Relaxed point defects in BaSr4O5 (C2/m)

Each is one defect in a periodic cell, named by the atoms that it adds and removes. Nearby atoms may have rearranged, and its site needn't be the most stable one. Unless it was free, the lattice is the bulk crystal's, which may come from another functional.

O in place of one Sr atom (Ba5O26Sr19, charge -4), relaxed in r2SCAN:
50
Lattice="1.6629 -5.5461 7.9113 -4.4853 3.6974 7.9124 -6.1482 -9.2434 0.0011" pbc="T T T"
O -1.81 -1.796 0.707
Sr -3.302 -3.66 1.597
O -5.037 -9.207 2.173
O -4.93 -5.552 2.407
Sr -6.456 -7.541 3.5
Sr -0.158 -1.609 3.692
O -2.212 -3.63 3.971
O -2.249 -0.021 4.004
Sr -3.806 -5.48 4.63
Sr -3.891 -1.842 4.681
O -5.562 -3.507 5.431
O -5.537 -12.182 5.518
O -5.514 -9.389 5.483
O -5.628 -6.597 5.497
Sr -1.169 -7.472 6.192
Sr -7.347 -5.412 6.364
Sr -1.28 -3.832 6.362
Sr -7.526 -9.176 6.479
O -8.895 -7.261 7.063
O -2.741 -5.672 7.052
O -2.737 -1.89 7.073
O -2.466 -9.272 7.257
Ba -4.549 -10.941 7.439
Ba -4.541 -7.609 7.493
Ba -4.578 -14.6 7.81
Ba -4.528 -3.759 7.89
Ba -4.531 0.134 7.999
O -0.255 -3.724 8.7
O -6.346 -9.247 8.787
O -6.276 -5.533 8.776
O -6.153 -1.818 8.767
Sr -1.658 -5.62 9.525
Sr -1.616 -1.918 9.523
Sr -7.82 -7.294 9.607
Sr -7.85 -3.648 9.563
O -3.326 -7.401 10.318
O -3.322 -3.724 10.304
O -3.232 0.024 10.308
Sr -4.931 -9.31 10.989
Sr -5.105 -5.558 11.066
Sr -4.955 -1.737 11.153
O -6.558 -3.502 11.726
O -6.669 -11.203 11.829
O -6.511 -7.562 11.755
Sr -8.137 -9.318 12.497
Sr -2.236 -3.734 12.576
O -3.896 -5.57 13.328
O -3.934 -2.199 13.322
Sr -5.594 -7.327 14.128
O -7.123 -9.105 14.931

O in place of one Sr atom (Ba5O26Sr19, charge -1, atomic moments summing to 0.9 μB), loosely relaxed in r2SCAN:
50
Lattice="1.6629 -5.5461 7.9113 -4.4853 3.6974 7.9124 -6.1482 -9.2434 0.0011" pbc="T T T"
O -1.774 -1.863 0.761
Sr -3.341 -3.672 1.543
O -5.034 -9.249 2.424
O -5.014 -5.524 2.364
Sr -0.598 -1.79 3.227
Sr -6.743 -7.431 3.254
O -2.347 0.005 3.69
O -2.222 -3.645 3.899
Sr -3.964 -9.247 4.683
Sr -3.852 -5.517 4.658
Sr -3.845 -1.783 4.675
O -5.443 -11.298 5.324
O -5.456 -7.179 5.333
O -5.599 -3.66 5.481
Sr -1.133 -7.4 6.241
Sr -1.129 -3.629 6.213
Sr -7.289 -5.617 6.277
O -2.723 -9.237 7.012
O -2.722 -5.593 6.99
O -9.038 -7.157 7.116
O -2.879 -2.084 7.088
Ba -4.582 -11.026 7.799
Ba -4.598 -7.477 7.777
Ba -4.38 0.002 7.834
O -6.867 -9.245 7.937
Ba 1.579 -5.453 7.888
Ba -4.554 -3.782 7.894
O -6.317 -5.601 8.741
O -0.176 -3.651 8.68
O -6.275 -1.838 8.735
O -6.164 -9.245 9.224
Sr -1.749 -5.575 9.424
Sr -7.894 -7.383 9.505
Sr -7.892 -3.669 9.484
Sr -1.731 -1.882 9.467
O -3.378 -7.401 10.314
O -3.373 -3.68 10.328
O -3.335 -0.027 10.289
Sr -5.082 -5.574 11.088
Sr -5.04 -1.835 11.063
Sr -4.947 -9.25 11.219
O -6.709 -3.698 11.79
O -6.694 -11.155 11.873
O -6.71 -7.374 11.862
Sr -8.35 -9.289 12.56
Sr -2.212 -3.735 12.574
O -3.925 -5.549 13.328
O -3.971 -1.875 13.327
Sr -5.614 -7.376 14.206
O -7.18 -9.202 14.953

O in place of one Sr atom (Ba5O26Sr19, charge -3, atomic moments summing to 0.9 μB), relaxed in r2SCAN:
50
Lattice="1.6629 -5.5461 7.9113 -4.4853 3.6974 7.9124 -6.1482 -9.2434 0.0011" pbc="T T T"
O -1.742 -1.796 0.841
Sr -3.261 -3.671 1.644
O -5.049 -9.21 2.152
O -4.969 -5.577 2.415
Sr -6.582 -7.452 3.272
Sr -0.284 -1.64 3.431
O -2.253 -3.692 4.006
O -2.23 -0.01 3.972
Sr -3.874 -5.591 4.671
Sr -3.891 -1.855 4.696
O -5.247 -9.424 5.409
O -5.56 -3.612 5.44
O -5.657 -11.759 5.537
O -5.741 -6.911 5.482
Sr -1.161 -7.46 6.201
Sr -7.331 -5.452 6.319
Sr -1.225 -3.804 6.328
Sr -7.381 -9.191 6.364
O -8.872 -7.338 7.025
O -2.724 -5.651 7.059
O -2.717 -1.859 7.062
O -2.424 -9.253 7.311
Ba -4.463 -10.967 7.639
Ba -4.479 -7.578 7.614
Ba 1.599 -5.432 7.826
Ba -4.512 -3.744 7.906
Ba -4.503 0.083 7.95
O -6.318 -9.239 8.762
O -6.253 -5.548 8.763
O -0.171 -3.704 8.78
O -6.173 -1.855 8.762
Sr -1.682 -5.604 9.532
Sr -1.632 -1.872 9.507
Sr -7.808 -7.313 9.592
Sr -7.837 -3.697 9.584
O -3.328 -7.405 10.328
O -3.318 -3.703 10.313
O -3.288 0.06 10.337
Sr -4.975 -9.291 11.031
Sr -5.111 -5.569 11.077
Sr -5.003 -1.768 11.104
O -6.723 -11.124 11.83
O -6.517 -7.568 11.766
O -6.547 -3.521 11.759
Sr -8.271 -9.227 12.559
Sr -2.236 -3.706 12.579
O -3.915 -5.552 13.329
O -3.931 -2.027 13.304
Sr -5.613 -7.342 14.139
O -7.155 -9.141 14.934

Ba in place of one O atom (Ba6O24Sr20, charge +2, atomic moments summing to 0.8 μB), loosely relaxed in r2SCAN:
50
Lattice="1.6629 -5.5461 7.9113 -4.4853 3.6974 7.9124 -6.1482 -9.2434 0.0011" pbc="T T T"
O -1.767 -1.898 0.974
Sr -3.352 -3.656 1.679
Sr -3.485 -7.163 1.909
O -4.913 -9.259 2.349
O -5.032 -5.448 2.652
Sr -6.801 -7.819 3.056
Sr -0.587 -1.962 3.296
O -2.16 -3.69 4.007
O -2.249 -0.066 3.98
O -2.19 -7.372 4.061
Sr -6.259 -5.522 4.661
Sr -3.89 -9.297 4.755
Sr -3.901 -1.823 4.751
Sr -3.427 -5.471 4.895
O -5.644 -7.656 5.383
O -5.554 -11.119 5.536
O -5.646 -3.422 5.458
Sr -7.294 -9.284 6.355
Sr -1.046 -7.445 6.398
Sr -1.028 -3.652 6.396
O -2.683 -9.195 7.113
O -2.524 -5.543 7.136
O -2.677 -1.909 7.066
O -8.942 -7.542 7.186
Ba -7.494 -5.539 7.301
Ba -4.432 -7.393 7.787
Ba 1.498 -5.627 7.923
Ba -4.432 -3.649 7.904
Ba -4.508 -11.007 8.007
Ba -4.512 -0.114 7.98
O -6.339 -9.142 8.798
O -0.102 -3.701 8.811
O -6.356 -1.92 8.84
Sr -1.756 -5.571 9.546
Sr -1.672 -1.898 9.585
Sr -8.029 -7.598 9.736
O -3.374 -7.298 10.333
O -3.345 -3.718 10.407
O -3.364 -0.064 10.474
Sr -5.116 -8.816 10.92
Sr -4.942 -1.885 11.145
Sr -4.988 -5.444 11.282
O -6.786 -11.116 11.853
O -6.762 -7.378 11.922
Sr -2.188 -3.703 12.69
Sr -8.355 -9.299 12.761
O -3.904 -1.876 13.398
O -3.908 -5.516 13.453
Sr -5.655 -7.379 14.287
O -7.302 -9.12 15.147

Ba in place of one O atom (Ba6O24Sr20, charge +4), relaxed in r2SCAN:
50
Lattice="1.6629 -5.5461 7.9113 -4.4853 3.6974 7.9124 -6.1482 -9.2434 0.0011" pbc="T T T"
O -1.762 -1.877 0.919
Sr -3.354 -3.577 1.624
O -4.612 -9.08 2.213
Sr -3.493 -6.772 2.192
O -5.244 -5.414 2.651
Sr -6.697 -7.581 3.019
Sr -0.654 -1.953 3.273
O -2.261 -3.73 3.947
O -2.2 0.004 3.964
Sr -3.852 -9.293 4.674
Sr -3.876 -1.827 4.719
Sr -3.869 -5.404 4.908
O -5.522 -7.443 5.343
O -5.564 -11.116 5.463
Sr -7.142 -5.659 5.454
O -5.622 -3.736 5.593
Sr -7.209 -9.23 6.294
Sr -1.116 -7.39 6.312
Sr -1.076 -3.71 6.291
O -2.688 -1.831 7.024
O -2.698 -9.229 7.1
O -2.715 -5.532 7.109
O -8.464 -7.166 7.203
Ba -4.378 -7.516 7.797
Ba -4.458 -11.139 7.901
Ba -4.286 -3.537 7.911
Ba -4.531 -0.011 7.924
Ba -7.318 -5.272 8.33
O -0.074 -3.76 8.709
O -6.243 -9.237 8.753
O -6.314 -1.926 8.776
Sr -1.633 -1.954 9.444
Sr -1.712 -5.566 9.519
Sr -7.976 -7.86 9.757
O -3.395 -7.337 10.328
O -3.391 -3.781 10.377
O -3.46 -0.095 10.406
Sr -5.034 -9.099 11.006
Sr -4.987 -1.89 11.158
Sr -4.954 -5.544 11.316
O -6.899 -11.127 11.641
O -6.717 -7.397 11.831
O -6.655 -3.712 11.95
Sr -2.242 -3.719 12.56
Sr -8.416 -9.328 12.688
O -3.897 -5.559 13.426
O -3.913 -1.883 13.4
Sr -5.606 -7.449 14.26
O -7.065 -9.384 14.932
Ba -2.899 -1.956 15.78

Ba in place of one O atom (Ba6O24Sr20, charge -2), loosely relaxed in r2SCAN:
50
Lattice="1.6629 -5.5461 7.9113 -4.4853 3.6974 7.9124 -6.1482 -9.2434 0.0011" pbc="T T T"
O -1.773 -1.845 0.869
Sr -3.348 -3.641 1.637
O -5.11 -9.271 2.479
O -5.07 -5.484 2.455
Sr -6.751 -7.418 3.148
Sr -0.614 -1.837 3.213
O -2.237 0.009 3.938
O -2.23 -3.702 3.973
O -2.286 -7.333 4.059
Sr -3.869 -9.247 4.658
Sr -3.87 -1.858 4.736
Sr -3.958 -5.513 4.82
O -5.606 -7.438 5.304
O -5.627 -3.622 5.328
O -5.586 -11.098 5.431
Sr -7.298 -5.532 6.06
Sr -7.24 -9.186 6.315
Sr -1.1 -7.394 6.303
Sr -1.084 -3.706 6.281
O -2.589 -9.295 7.018
O -8.904 -7.444 7
O -2.551 -5.534 7.015
O -2.586 -1.802 7.015
Ba -4.361 -7.485 7.816
Ba -4.513 -11.042 7.871
Ba -10.561 -5.567 7.921
Ba -4.369 -3.587 7.863
Ba -4.503 -0.054 7.917
Ba -6.277 -5.547 8.73
O -0.106 -3.709 8.733
O -6.345 -9.348 8.763
O -6.339 -1.758 8.826
Sr -1.753 -5.547 9.477
Sr -1.7 -1.91 9.499
Sr -7.987 -7.63 9.595
Sr -7.975 -3.47 9.647
O -3.245 -7.414 10.426
O -3.281 -3.676 10.44
O -3.416 -0.063 10.385
Sr -5.063 -9.146 11.027
Sr -5.082 -1.917 11.094
Sr -4.938 -5.565 11.239
O -6.747 -11.098 11.797
O -6.761 -7.468 11.94
Sr -8.417 -9.266 12.634
Sr -2.227 -3.714 12.636
O -3.886 -5.557 13.412
O -3.917 -1.873 13.366
Sr -5.606 -7.479 14.248
O -7.294 -9.205 14.903

Ba in place of one O atom (Ba6O24Sr20, charge +3, atomic moments summing to 0.3 μB), relaxed in r2SCAN:
50
Lattice="1.6629 -5.5461 7.9113 -4.4853 3.6974 7.9124 -6.1482 -9.2434 0.0011" pbc="T T T"
O -1.786 -1.874 0.918
Sr -3.308 -3.594 1.624
Sr -3.376 -6.876 2.089
O -4.807 -9.24 2.317
O -5.133 -5.471 2.649
Sr -6.673 -7.582 3.027
Sr -0.588 -1.913 3.24
O -2.174 0 3.934
O -2.216 -3.704 3.959
O -2.19 -7.371 4.062
Sr -3.849 -9.29 4.73
Sr -3.861 -1.813 4.725
Sr -3.766 -5.423 4.868
O -5.518 -7.473 5.366
Sr -6.983 -5.619 5.424
O -5.55 -11.114 5.467
O -5.553 -3.685 5.488
Sr -7.209 -9.252 6.284
Sr -1.129 -7.436 6.3
Sr -1.118 -3.652 6.283
O -8.728 -7.346 6.934
O -2.684 -1.837 7.031
O -2.68 -9.244 7.099
O -2.658 -5.519 7.101
Ba -4.388 -7.449 7.827
Ba -4.458 -11.101 7.921
Ba 1.333 -5.621 7.855
Ba -4.403 -3.586 7.929
Ba -4.433 0.032 7.916
Ba -7.837 -5.499 8.205
O -6.242 -9.212 8.749
O -0.104 -3.724 8.738
O -6.274 -1.843 8.809
Sr -1.66 -1.953 9.469
Sr -1.755 -5.552 9.551
Sr -7.835 -7.882 9.931
O -3.346 -7.354 10.347
O -3.356 -3.736 10.366
O -3.399 -0.093 10.431
Sr -4.948 -9.104 11.013
Sr -4.957 -1.854 11.151
Sr -4.959 -5.528 11.259
O -6.813 -11.082 11.654
O -6.667 -7.433 11.95
Sr -2.203 -3.703 12.595
Sr -8.392 -9.344 12.753
O -3.884 -5.534 13.431
O -3.932 -1.873 13.38
Sr -5.566 -7.409 14.26
O -7.161 -9.22 14.931

Ba in place of one O atom (Ba6O24Sr20, charge +1, atomic moments summing to 1.7 μB), relaxed in r2SCAN:
50
Lattice="1.6629 -5.5461 7.9113 -4.4853 3.6974 7.9124 -6.1482 -9.2434 0.0011" pbc="T T T"
O -1.765 -1.852 0.865
Sr -3.331 -3.622 1.64
Sr -3.585 -7.045 1.778
O -4.956 -9.256 2.406
O -5.1 -5.435 2.473
Sr -6.756 -7.449 3.144
Sr -0.628 -1.847 3.228
O -2.227 0.009 3.946
O -2.265 -7.397 3.958
O -2.235 -3.695 3.962
Sr -3.873 -9.257 4.648
Sr -3.858 -1.861 4.711
Sr -3.934 -5.491 4.791
O -5.582 -11.108 5.433
O -5.61 -7.399 5.36
O -5.622 -3.646 5.398
Sr -7.321 -5.531 5.931
Sr -7.256 -9.2 6.304
Sr -1.094 -7.368 6.297
Sr -1.082 -3.72 6.268
O -2.623 -9.261 7.035
O -2.622 -5.539 7.024
O -2.629 -1.831 7.033
O -8.785 -7.375 7.084
Ba -4.312 -7.524 7.785
Ba -4.317 -3.556 7.847
Ba -4.539 -11.073 7.86
Ba -10.576 -5.57 7.918
Ba -4.53 -0.02 7.911
O -0.095 -3.704 8.739
O -6.321 -9.267 8.755
Ba -6.414 -5.553 8.754
O -6.323 -1.836 8.792
Sr -1.706 -5.547 9.491
Sr -1.674 -1.931 9.512
Sr -8.078 -7.754 9.654
O -3.309 -7.378 10.381
O -3.329 -3.719 10.406
O -3.437 -0.112 10.409
Sr -5.055 -9.144 11.028
Sr -5.081 -1.905 11.112
Sr -4.891 -5.559 11.32
O -6.757 -11.104 11.774
O -6.759 -7.423 11.859
Sr -2.223 -3.703 12.626
Sr -8.433 -9.275 12.665
O -3.872 -5.546 13.423
O -3.913 -1.877 13.372
Sr -5.62 -7.459 14.249
O -7.168 -9.265 14.985

Ba in place of one O atom (Ba6O24Sr20, charge -1, atomic moments summing to 0.6 μB), loosely relaxed in r2SCAN:
50
Lattice="1.6629 -5.5461 7.9113 -4.4853 3.6974 7.9124 -6.1482 -9.2434 0.0011" pbc="T T T"
O -1.774 -1.852 0.862
Sr -3.345 -3.638 1.636
O -5.109 -9.271 2.475
O -5.082 -5.483 2.465
Sr -6.761 -7.435 3.147
Sr -0.623 -1.835 3.219
O -2.245 0.008 3.939
O -2.27 -7.355 4.005
O -2.241 -3.7 3.969
Sr -3.866 -9.255 4.649
Sr -3.869 -1.859 4.726
Sr -3.961 -5.501 4.819
O -5.618 -7.431 5.331
O -5.631 -3.618 5.35
O -5.574 -11.108 5.432
Sr -7.313 -5.537 6.011
Sr -7.241 -9.205 6.309
Sr -1.092 -7.382 6.303
Sr -1.077 -3.713 6.276
O -2.602 -9.273 7.009
O -8.862 -7.432 7.02
O -2.558 -5.537 7.004
O -2.592 -1.816 7.012
Ba -4.347 -7.484 7.801
Ba -4.521 -11.039 7.872
Ba -10.564 -5.57 7.92
Ba -4.344 -3.598 7.854
Ba -4.502 -0.061 7.913
Ba -6.294 -5.539 8.729
O -0.1 -3.707 8.733
O -6.336 -9.336 8.762
O -6.341 -1.77 8.823
Sr -1.744 -5.547 9.48
Sr -1.696 -1.909 9.504
Sr -8.021 -7.643 9.613
Sr -8.01 -3.437 9.672
O -3.291 -7.408 10.412
O -3.305 -3.678 10.433
O -3.419 -0.067 10.394
Sr -5.06 -9.161 11.028
Sr -5.082 -1.901 11.106
Sr -4.92 -5.561 11.275
O -6.751 -11.101 11.796
O -6.755 -7.466 11.91
Sr -8.417 -9.265 12.642
Sr -2.228 -3.711 12.633
O -3.88 -5.548 13.416
O -3.906 -1.869 13.371
Sr -5.608 -7.457 14.25
O -7.213 -9.229 14.949

Sr in place of one O atom (Ba5O24Sr21, charge +2), relaxed in r2SCAN:
50
Lattice="1.6629 -5.5461 7.9113 -4.4853 3.6974 7.9124 -6.1482 -9.2434 0.0011" pbc="T T T"
O -1.817 -1.888 0.923
Sr -3.317 -3.622 1.625
O -4.985 -9.298 2.371
O -4.993 -5.504 2.521
Sr -6.664 -7.485 3.098
Sr -0.539 -1.863 3.216
O -2.181 0.009 3.932
O -2.185 -7.36 4.029
O -2.208 -3.676 3.955
Sr -3.868 -9.287 4.696
Sr -3.863 -1.805 4.729
Sr -3.775 -5.473 4.792
O -5.505 -7.422 5.367
O -5.497 -3.685 5.426
O -5.556 -11.109 5.474
Sr -7.017 -5.571 5.757
Sr -1.16 -3.612 6.248
Sr -7.207 -9.23 6.282
Sr -1.159 -7.468 6.267
O -2.685 -9.274 7.034
O -8.765 -7.372 6.952
O -2.674 -1.805 7.024
O -2.616 -5.527 7.088
Ba 1.107 -5.577 7.834
Ba -4.424 -11.119 7.906
Ba -4.402 -7.421 7.869
Ba -4.409 -3.638 7.927
Ba -4.41 0.049 7.917
Sr -8.295 -5.582 8.278
O -6.189 -9.299 8.76
O -0.148 -3.671 8.775
O -6.2 -1.768 8.803
Sr -1.658 -1.925 9.513
Sr -1.774 -5.542 9.588
Sr -7.708 -3.283 9.829
Sr -7.693 -7.831 9.883
O -3.351 -7.354 10.355
O -3.351 -3.726 10.374
O -3.32 -0.059 10.425
Sr -4.907 -9.201 11.05
Sr -4.954 -1.808 11.135
Sr -4.985 -5.541 11.205
O -6.703 -11.088 11.747
O -6.647 -7.474 11.975
Sr -2.187 -3.699 12.621
Sr -8.357 -9.319 12.743
O -3.915 -1.863 13.328
O -3.906 -5.529 13.42
Sr -5.54 -7.419 14.251
O -7.108 -9.275 14.959

Sr in place of one O atom (Ba5O24Sr21, charge +4), relaxed in r2SCAN:
50
Lattice="1.6629 -5.5461 7.9113 -4.4853 3.6974 7.9124 -6.1482 -9.2434 0.0011" pbc="T T T"
O -1.766 -1.846 0.902
Sr -3.332 -3.562 1.618
Sr -3.457 -6.812 1.982
O -4.644 -9.181 2.221
O -5.138 -5.413 2.564
Sr -6.703 -7.51 3.069
Sr -0.624 -1.923 3.255
O -2.243 -3.691 3.951
O -2.189 0.011 3.967
Sr -3.851 -9.275 4.646
Sr -3.875 -1.831 4.715
Sr -3.863 -5.435 4.826
O -5.56 -7.404 5.367
O -5.563 -11.113 5.457
O -5.592 -3.7 5.506
Sr -7.165 -5.582 5.603
Sr -7.222 -9.223 6.299
Sr -1.125 -7.39 6.287
Sr -1.111 -3.701 6.28
O -2.717 -9.21 7.077
O -2.713 -5.537 7.077
O -2.727 -1.869 7.059
O -8.499 -7.204 7.248
O -8.601 -3.865 7.176
Ba -4.383 -7.493 7.797
Ba -4.481 -11.12 7.885
Ba 1.517 -5.615 7.883
Ba -4.362 -3.586 7.893
Ba -4.497 0.029 7.921
Sr -7.57 -5.475 8.412
O -6.227 -9.266 8.748
O -0.08 -3.741 8.731
O -6.25 -1.824 8.77
Sr -1.726 -5.553 9.518
Sr -1.656 -1.985 9.471
Sr -7.932 -7.932 9.81
O -3.397 -7.322 10.32
O -3.385 -3.769 10.372
O -3.422 -0.121 10.455
Sr -4.985 -9.13 11.015
Sr -5.006 -1.867 11.138
Sr -4.948 -5.548 11.308
O -6.819 -11.125 11.682
O -6.701 -7.419 11.864
O -6.681 -3.709 11.864
Sr -2.237 -3.719 12.561
Sr -8.434 -9.328 12.72
O -3.897 -5.539 13.421
O -3.905 -1.884 13.394
Sr -5.591 -7.432 14.262

Sr in place of one O atom (Ba5O24Sr21, charge -2), loosely relaxed in r2SCAN:
50
Lattice="1.6629 -5.5461 7.9113 -4.4853 3.6974 7.9124 -6.1482 -9.2434 0.0011" pbc="T T T"
O -1.773 -1.848 0.864
Sr -3.361 -3.641 1.629
O -5.036 -5.528 2.442
O -5.058 -9.263 2.46
Sr -6.744 -7.418 3.154
Sr -0.597 -1.836 3.202
O -2.232 -0.001 3.949
O -2.276 -7.355 4.024
O -2.221 -3.697 3.963
Sr -3.878 -9.236 4.685
Sr -3.886 -1.87 4.74
Sr -3.947 -5.524 4.806
O -5.616 -7.431 5.319
O -5.636 -3.643 5.34
O -5.595 -11.102 5.435
Sr -7.274 -5.538 6.124
Sr -7.243 -9.189 6.316
Sr -1.122 -7.399 6.295
Sr -1.11 -3.707 6.29
O -2.62 -9.274 7.029
O -8.876 -7.419 7.034
O -2.571 -5.542 7.02
O -2.613 -1.817 7.029
Ba -4.508 -11.034 7.877
Ba -4.427 -7.433 7.851
Ba -10.582 -5.561 7.924
Ba -4.424 -3.639 7.891
Ba -4.497 -0.065 7.91
Sr -6.285 -5.55 8.739
O -0.107 -3.707 8.737
O -6.348 -9.343 8.766
O -6.342 -1.759 8.814
Sr -1.754 -5.548 9.483
Sr -1.707 -1.91 9.498
Sr -7.947 -7.581 9.572
Sr -7.928 -3.522 9.601
O -3.261 -7.416 10.428
O -3.286 -3.678 10.446
O -3.385 -0.032 10.368
Sr -5.062 -9.16 11.036
Sr -5.08 -1.913 11.091
Sr -4.959 -5.555 11.184
O -6.727 -11.099 11.83
O -6.753 -7.44 11.912
Sr -8.401 -9.255 12.631
Sr -2.223 -3.716 12.639
O -3.904 -5.554 13.387
O -3.914 -1.864 13.364
Sr -5.606 -7.461 14.229
O -7.262 -9.216 14.926

Sr in place of one O atom (Ba5O24Sr21, charge -4), relaxed in r2SCAN:
50
Lattice="1.6629 -5.5461 7.9113 -4.4853 3.6974 7.9124 -6.1482 -9.2434 0.0011" pbc="T T T"
Ba -0.066 0 0.114
O -1.817 -1.921 0.638
Sr -3.319 -3.635 1.623
O -4.835 -9.229 2.43
O -4.959 -5.485 2.446
Sr -6.573 -7.259 3.128
Sr -0.44 -1.991 3.111
O -2.244 -3.843 3.913
Sr -2.237 0.003 3.951
Sr -3.95 -9.247 4.725
Sr -3.884 -5.551 4.701
Sr -4.05 -1.981 4.778
O -5.459 -11.172 5.466
O -5.512 -7.327 5.474
O -5.663 -3.756 5.46
Sr -1.14 -7.396 6.249
Sr -1.128 -3.612 6.212
Sr -7.303 -5.606 6.283
Sr -7.204 -9.261 6.539
O -2.689 -9.221 7.044
O -2.707 -5.53 6.964
O -2.661 -1.933 7.234
O -8.807 -7.321 7.268
Ba -4.411 0 7.79
Ba -4.466 -11.081 7.92
Ba -4.481 -7.395 7.909
Ba -4.497 -3.707 7.896
O -0.152 -3.614 8.583
O -6.27 -5.566 8.773
O -6.302 -1.842 8.753
O -6.256 -9.258 8.854
Sr -1.758 -5.528 9.277
Sr -7.813 -3.714 9.5
Sr -7.82 -7.388 9.569
Sr -1.684 -1.935 9.604
O -3.451 -7.464 10.344
O -3.503 -3.615 10.351
O -3.306 -0.049 10.374
Sr -5.079 -9.24 11.117
Sr -5.01 -5.542 11.091
Sr -5.093 -1.852 11.062
O -6.731 -3.703 11.83
O -6.72 -10.946 11.906
O -6.714 -7.388 11.9
Sr -8.353 -9.236 12.669
Sr -2.374 -3.556 12.705
O -4.131 -5.56 13.389
O -3.99 -1.798 13.354
Sr -5.635 -7.38 14.231
O -7.146 -9.252 14.979

Sr in place of one O atom (Ba5O24Sr21, charge +3, atomic moments summing to 0.3 μB), relaxed in r2SCAN:
50
Lattice="1.6629 -5.5461 7.9113 -4.4853 3.6974 7.9124 -6.1482 -9.2434 0.0011" pbc="T T T"
O -1.802 -1.869 0.902
Sr -3.315 -3.593 1.625
Sr -3.308 -6.91 1.943
O -4.867 -9.289 2.319
O -5.03 -5.474 2.538
Sr -6.672 -7.511 3.079
Sr -0.563 -1.875 3.228
O -2.178 0.01 3.945
O -2.207 -3.681 3.952
Sr -3.866 -9.28 4.702
Sr -3.86 -1.815 4.72
Sr -3.792 -5.452 4.807
O -5.533 -7.416 5.369
O -5.552 -11.118 5.467
O -5.531 -3.687 5.451
Sr -7.057 -5.571 5.663
Sr -7.212 -9.238 6.29
Sr -1.147 -7.432 6.272
Sr -1.145 -3.643 6.263
O -8.715 -7.317 6.994
O -2.697 -1.835 7.044
O -2.697 -9.24 7.058
O -2.661 -5.527 7.084
O -8.719 -3.77 7.091
Ba -4.399 -7.445 7.836
Ba -4.447 -11.11 7.901
Ba 1.25 -5.594 7.862
Ba -4.404 -3.612 7.91
Ba -4.428 0.047 7.918
Sr -8.078 -5.576 8.3
O -6.211 -9.262 8.752
O -0.121 -3.701 8.756
O -6.223 -1.786 8.79
Sr -1.659 -1.953 9.502
Sr -1.759 -5.546 9.564
Sr -7.786 -7.891 9.905
O -3.367 -7.34 10.341
O -3.359 -3.74 10.37
O -3.349 -0.092 10.449
Sr -4.921 -9.168 11.034
Sr -4.961 -1.836 11.143
Sr -4.967 -5.535 11.246
O -6.725 -11.094 11.711
O -6.663 -7.445 11.947
O -6.683 -3.688 11.913
Sr -2.201 -3.704 12.614
Sr -8.377 -9.332 12.762
O -3.894 -5.53 13.418
O -3.92 -1.865 13.366
Sr -5.555 -7.412 14.252

Sr in place of one O atom (Ba5O24Sr21, charge -1, atomic moments summing to 0.5 μB), relaxed in r2SCAN:
50
Lattice="1.6629 -5.5461 7.9113 -4.4853 3.6974 7.9124 -6.1482 -9.2434 0.0011" pbc="T T T"
O -1.771 -1.853 0.865
Sr -3.356 -3.634 1.628
O -5.038 -9.267 2.439
O -5.059 -5.512 2.46
Sr -6.751 -7.437 3.147
Sr -0.611 -1.836 3.212
O -2.237 0.003 3.947
O -2.261 -7.364 3.979
O -2.23 -3.694 3.963
Sr -3.872 -9.24 4.669
Sr -3.882 -1.87 4.732
Sr -3.951 -5.508 4.814
O -5.622 -7.432 5.328
O -5.64 -3.632 5.35
O -5.576 -11.111 5.433
Sr -7.291 -5.542 6.034
Sr -7.245 -9.213 6.314
Sr -1.113 -7.386 6.299
Sr -1.097 -3.711 6.286
O -2.634 -9.249 7.018
O -2.575 -5.541 7.012
O -2.625 -1.838 7.029
O -8.814 -7.39 7.061
Ba -4.414 -7.427 7.838
Ba -4.518 -11.032 7.873
Ba -10.587 -5.564 7.915
Ba -4.4 -3.651 7.883
Ba -4.499 -0.071 7.908
Sr -6.326 -5.543 8.734
O -0.102 -3.707 8.741
O -6.339 -9.341 8.763
O -6.348 -1.771 8.811
Sr -1.75 -5.549 9.482
Sr -1.706 -1.911 9.503
Sr -7.99 -7.617 9.6
Sr -7.988 -3.458 9.646
O -3.291 -7.405 10.415
O -3.305 -3.688 10.441
O -3.387 -0.038 10.388
Sr -5.056 -9.161 11.026
Sr -5.076 -1.89 11.093
Sr -4.941 -5.557 11.225
O -6.735 -11.107 11.816
O -6.759 -7.453 11.903
Sr -8.409 -9.264 12.646
Sr -2.228 -3.714 12.635
O -3.898 -5.543 13.388
O -3.906 -1.866 13.36
Sr -5.603 -7.44 14.239
O -7.151 -9.26 14.987

Sr in place of one O atom (Ba5O24Sr21, charge -3, atomic moments summing to 0.4 μB), relaxed in r2SCAN:
50
Lattice="1.6629 -5.5461 7.9113 -4.4853 3.6974 7.9124 -6.1482 -9.2434 0.0011" pbc="T T T"
Ba -0.047 -0.008 0.106
O -1.829 -1.912 0.66
Sr -3.321 -3.644 1.625
O -4.839 -9.231 2.427
O -4.97 -5.5 2.448
Sr -6.574 -7.265 3.148
Sr -0.436 -1.977 3.103
O -2.242 -3.818 3.92
Sr -2.237 0.002 3.952
Sr -3.945 -9.245 4.711
Sr -3.883 -5.55 4.704
Sr -4.049 -1.977 4.757
O -5.491 -11.151 5.472
O -5.511 -7.339 5.481
O -5.655 -3.742 5.46
Sr -1.125 -3.632 6.234
Sr -1.145 -7.409 6.261
Sr -7.304 -5.598 6.281
Sr -7.209 -9.263 6.521
O -2.725 -9.227 7.046
O -2.717 -5.53 6.986
O -8.794 -7.331 7.246
O -2.655 -1.922 7.179
Ba -4.427 0.008 7.799
Ba -4.457 -11.113 7.923
Ba -4.481 -7.395 7.909
Ba -4.503 -3.674 7.896
O -0.158 -3.623 8.638
O -6.29 -1.844 8.749
O -6.245 -9.259 8.832
O -6.236 -5.561 8.772
Sr -1.751 -5.527 9.296
Sr -7.809 -3.714 9.498
Sr -7.816 -7.379 9.556
Sr -1.69 -1.913 9.581
O -3.451 -7.449 10.337
O -3.47 -3.639 10.346
O -3.303 -0.045 10.368
Sr -5.078 -9.238 11.113
Sr -5.017 -5.545 11.107
Sr -5.076 -1.843 11.07
O -6.727 -3.694 11.83
O -6.718 -10.971 11.897
O -6.72 -7.398 11.9
Sr -8.37 -9.249 12.66
Sr -2.378 -3.566 12.713
O -4.123 -5.558 13.391
O -3.996 -1.801 13.362
Sr -5.638 -7.376 14.231
O -7.158 -9.246 14.98
